Relaxed structures: Sc2CoNiGa10

One point defect at a time was put into Sc2CoNiGa10: Sc vacancy; Ga-on-Sc antisite; Sc-on-Ga antisite (next to 2 Co, 7 Ga and 2 Sc). The perfect cell has 28 atoms. Its lattice was held, and the atoms relaxed.

Sc2CoNiGa10 (P4/mmm), relaxed in r2SCAN:
{"group": "P4/mmm", "cell": {"a": 4.122, "c": 13.059}, "sites": [["Co", "1a", 0, 0, 0], ["Ga", "2h", 0.5, 0.5, 0.251], ["Ga", "4i", 0, 0.5, 0.0981], ["Ga", "4i", 0, 0.5, 0.4], ["Ni", "1b", 0, 0, 0.5], ["Sc", "2g", 0, 0, 0.2486]]}

Sc2CoNiGa10 (P4/mmm), relaxed in PBEsol:
{"group": "P4/mmm", "cell": {"a": 4.102, "c": 13.008}, "sites": [["Co", "1a", 0, 0, 0], ["Ga", "2h", 0.5, 0.5, 0.2506], ["Ga", "4i", 0, 0.5, 0.0986], ["Ga", "4i", 0, 0.5, 0.3996], ["Ni", "1b", 0, 0, 0.5], ["Sc", "2g", 0, 0, 0.2488]]}

Sc2CoNiGa10 (P4/mmm), relaxed in r2SCAN+SOC:
{"group": "P4/mmm", "cell": {"a": 4.122, "c": 13.056}, "sites": [["Co", "1a", 0, 0, 0], ["Ga", "2h", 0.5, 0.5, 0.251], ["Ga", "4i", 0, 0.5, 0.0981], ["Ga", "4i", 0, 0.5, 0.4], ["Ni", "1b", 0, 0, 0.5], ["Sc", "2g", 0, 0, 0.2486]]}

A neutral Sc vacancy in Sc2CoNiGa10 (P4/mmm), 28-atom cell, relaxed in r2SCAN:
{"group": "I4mm", "cell": {"a": 5.83, "c": 26.117}, "sites": [["Co", "2a", 0, 0, 0.0007], ["Co", "2a", 0, 0, 0.5015], ["Ga", "4b", 0, 0.5, 0.1263], ["Ga", "4b", 0, 0.5, 0.3741], ["Ga", "8c", 0.2409, 0.2409, 0.1961], ["Ga", "8c", 0.2437, 0.2437, 0.0526], ["Ga", "8c", 0.2477, 0.2477, 0.7981], ["Ga", "8c", 0.2484, 0.2484, 0.4529], ["Ni", "2a", 0, 0, 0.2504], ["Ni", "2a", 0, 0, 0.7473], ["Sc", "2a", 0, 0, 0.3755], ["Sc", "2a", 0, 0, 0.6247], ["Sc", "2a", 0, 0, 0.8764]]}

A neutral Sc vacancy in Sc2CoNiGa10 (P4/mmm), 28-atom cell, relaxed in PBEsol:
{"group": "I4mm", "cell": {"a": 5.801, "c": 26.016}, "sites": [["Co", "2a", 0, 0, 0.0003], ["Co", "2a", 0, 0, 0.5015], ["Ga", "4b", 0, 0.5, 0.1259], ["Ga", "4b", 0, 0.5, 0.3745], ["Ga", "8c", 0.2418, 0.2418, 0.1961], ["Ga", "8c", 0.2437, 0.2437, 0.0527], ["Ga", "8c", 0.248, 0.248, 0.7985], ["Ga", "8c", 0.2485, 0.2485, 0.4524], ["Ni", "2a", 0, 0, 0.2503], ["Ni", "2a", 0, 0, 0.7476], ["Sc", "2a", 0, 0, 0.3756], ["Sc", "2a", 0, 0, 0.6247], ["Sc", "2a", 0, 0, 0.8762]]}

A neutral Sc vacancy in Sc2CoNiGa10 (P4/mmm), 28-atom cell, relaxed in r2SCAN+SOC:
{"group": "I4mm", "cell": {"a": 5.83, "c": 26.113}, "sites": [["Co", "2a", 0, 0, 0.0007], ["Co", "2a", 0, 0, 0.5015], ["Ga", "4b", 0, 0.5, 0.1263], ["Ga", "4b", 0, 0.5, 0.3741], ["Ga", "8c", 0.2409, 0.2409, 0.196], ["Ga", "8c", 0.2437, 0.2437, 0.0526], ["Ga", "8c", 0.2477, 0.2477, 0.7981], ["Ga", "8c", 0.2485, 0.2485, 0.4529], ["Ni", "2a", 0, 0, 0.2504], ["Ni", "2a", 0, 0, 0.7473], ["Sc", "2a", 0, 0, 0.3755], ["Sc", "2a", 0, 0, 0.6247], ["Sc", "2a", 0, 0, 0.8764]]}

A neutral Ga-on-Sc antisite in Sc2CoNiGa10 (P4/mmm), 28-atom cell, relaxed in r2SCAN:
{"group": "I4mm", "cell": {"a": 5.83, "c": 26.117}, "sites": [["Co", "2a", 0, 0, 0.0034], ["Co", "2a", 0, 0, 0.4967], ["Ga", "2a", 0, 0, 0.1132], ["Ga", "4b", 0, 0.5, 0.1278], ["Ga", "4b", 0, 0.5, 0.3748], ["Ga", "8c", 0.2429, 0.2429, 0.5493], ["Ga", "8c", 0.2433, 0.2433, 0.1993], ["Ga", "8c", 0.2472, 0.2472, 0.9512], ["Ga", "8c", 0.2481, 0.2481, 0.8001], ["Ni", "2a", 0, 0, 0.2531], ["Ni", "2a", 0, 0, 0.7509], ["Sc", "2a", 0, 0, 0.3758], ["Sc", "2a", 0, 0, 0.6264], ["Sc", "2a", 0, 0, 0.8764]]}

A neutral Ga-on-Sc antisite in Sc2CoNiGa10 (P4/mmm), 28-atom cell, relaxed in PBEsol:
{"group": "I4mm", "cell": {"a": 5.801, "c": 26.016}, "sites": [["Co", "2a", 0, 0, 0.002], ["Co", "2a", 0, 0, 0.4971], ["Ga", "2a", 0, 0, 0.1172], ["Ga", "4b", 0, 0.5, 0.1268], ["Ga", "4b", 0, 0.5, 0.3749], ["Ga", "8c", 0.2452, 0.2452, 0.5493], ["Ga", "8c", 0.2458, 0.2458, 0.1994], ["Ga", "8c", 0.2481, 0.2481, 0.9507], ["Ga", "8c", 0.2488, 0.2488, 0.8004], ["Ni", "2a", 0, 0, 0.2525], ["Ni", "2a", 0, 0, 0.7514], ["Sc", "2a", 0, 0, 0.3756], ["Sc", "2a", 0, 0, 0.6258], ["Sc", "2a", 0, 0, 0.8762]]}

A neutral Ga-on-Sc antisite in Sc2CoNiGa10 (P4/mmm), 28-atom cell, relaxed in r2SCAN+SOC:
{"group": "I4mm", "cell": {"a": 5.83, "c": 26.113}, "sites": [["Co", "2a", 0, 0, 0.0034], ["Co", "2a", 0, 0, 0.4967], ["Ga", "2a", 0, 0, 0.1132], ["Ga", "4b", 0, 0.5, 0.1278], ["Ga", "4b", 0, 0.5, 0.3748], ["Ga", "8c", 0.2429, 0.2429, 0.5493], ["Ga", "8c", 0.2433, 0.2433, 0.1993], ["Ga", "8c", 0.2472, 0.2472, 0.9512], ["Ga", "8c", 0.2481, 0.2481, 0.8001], ["Ni", "2a", 0, 0, 0.2531], ["Ni", "2a", 0, 0, 0.7509], ["Sc", "2a", 0, 0, 0.3758], ["Sc", "2a", 0, 0, 0.6264], ["Sc", "2a", 0, 0, 0.8764]]}

A neutral Sc-on-Ga antisite (next to 2 Co, 7 Ga and 2 Sc) in Sc2CoNiGa10 (P4/mmm), 28-atom cell, relaxed in r2SCAN:
28
Lattice="-4.1223 4.1223 0 -4.1223 -4.1223 0 4.1223 0 13.0587" pbc="T T T"
Sc -4.122 -2.061 1.306
Ga -6.183 0 1.316
Ga -2.061 0 1.316
Ga -4.122 2.061 1.256
Ga -2.108 -2.061 3.282
Sc 0 -0.117 3.339
Sc -4.122 0.117 3.339
Ga -2.015 2.061 3.282
Ga -4.122 -2.061 5.195
Ga -6.183 0 5.244
Ga -2.061 0 5.244
Ga -4.122 2.061 5.263
Ni -4.122 -0.007 6.527
Ni 0 0.007 6.527
Ga 0 -2.061 7.838
Ga -2.061 0 7.835
Ga 2.061 0 7.835
Ga 0 2.061 7.815
Ga -2.052 -2.061 9.759
Sc -4.122 -0.021 9.791
Sc 0 0.021 9.791
Ga -2.071 2.061 9.759
Ga 0 -2.061 11.698
Ga 0 2.061 11.724
Ga -2.061 0 11.789
Ga 2.061 0 11.789
Co 0 0.017 13.011
Co 0 4.105 13.011

A neutral Sc-on-Ga antisite (next to 2 Co, 7 Ga and 2 Sc) in Sc2CoNiGa10 (P4/mmm), 28-atom cell, relaxed in PBEsol:
28
Lattice="-4.1019 4.1019 0 -4.1019 -4.1019 0 4.1019 0 13.0081" pbc="T T T"
Sc -4.102 -2.051 1.303
Ga -6.153 0 1.313
Ga -2.051 0 1.313
Ga -4.102 2.051 1.266
Ga -2.095 -2.051 3.259
Sc 0 -0.112 3.326
Sc -4.102 0.112 3.326
Ga -2.007 2.051 3.259
Ga -4.102 -2.051 5.172
Ga -6.153 0 5.217
Ga -2.051 0 5.217
Ga -4.102 2.051 5.234
Ni -4.102 -0.007 6.501
Ni 0 0.007 6.501
Ga 0 -2.051 7.812
Ga -2.051 0 7.81
Ga 2.051 0 7.81
Ga 0 2.051 7.794
Ga -2.044 -2.051 9.73
Ga -2.058 2.051 9.73
Sc -4.102 -0.018 9.752
Sc 0 0.018 9.752
Ga 0 -2.051 11.653
Ga -2.051 0 11.735
Ga 2.051 0 11.735
Ga 0 2.051 11.675
Co 0 0.019 12.965
Co 0 4.083 12.965

A neutral Sc-on-Ga antisite (next to 2 Co, 7 Ga and 2 Sc) in Sc2CoNiGa10 (P4/mmm), 28-atom cell, relaxed in r2SCAN+SOC:
28
Lattice="-4.1224 4.1224 0 -4.1224 -4.1224 0 4.1224 0 13.0564" pbc="T T T"
Sc -4.122 -2.061 1.306
Ga -6.184 0 1.316
Ga -2.061 0 1.316
Ga -4.122 2.061 1.255
Ga -2.108 -2.061 3.282
Sc 0 -0.117 3.338
Sc -4.122 0.117 3.338
Ga -2.015 2.061 3.282
Ga -4.122 -2.061 5.194
Ga -6.184 0 5.243
Ga -2.061 0 5.243
Ga -4.122 2.061 5.262
Ni -4.122 -0.007 6.526
Ni 0 0.007 6.526
Ga 0 -2.061 7.836
Ga -2.061 0 7.834
Ga 2.061 0 7.834
Ga 0 2.061 7.814
Ga -2.052 -2.061 9.757
Sc -4.122 -0.021 9.79
Sc 0 0.021 9.79
Ga -2.071 2.061 9.757
Ga 0 -2.061 11.696
Ga 0 2.061 11.722
Ga -2.061 0 11.787
Ga 2.061 0 11.787
Co 0 0.017 13.009
Co 0 4.105 13.009
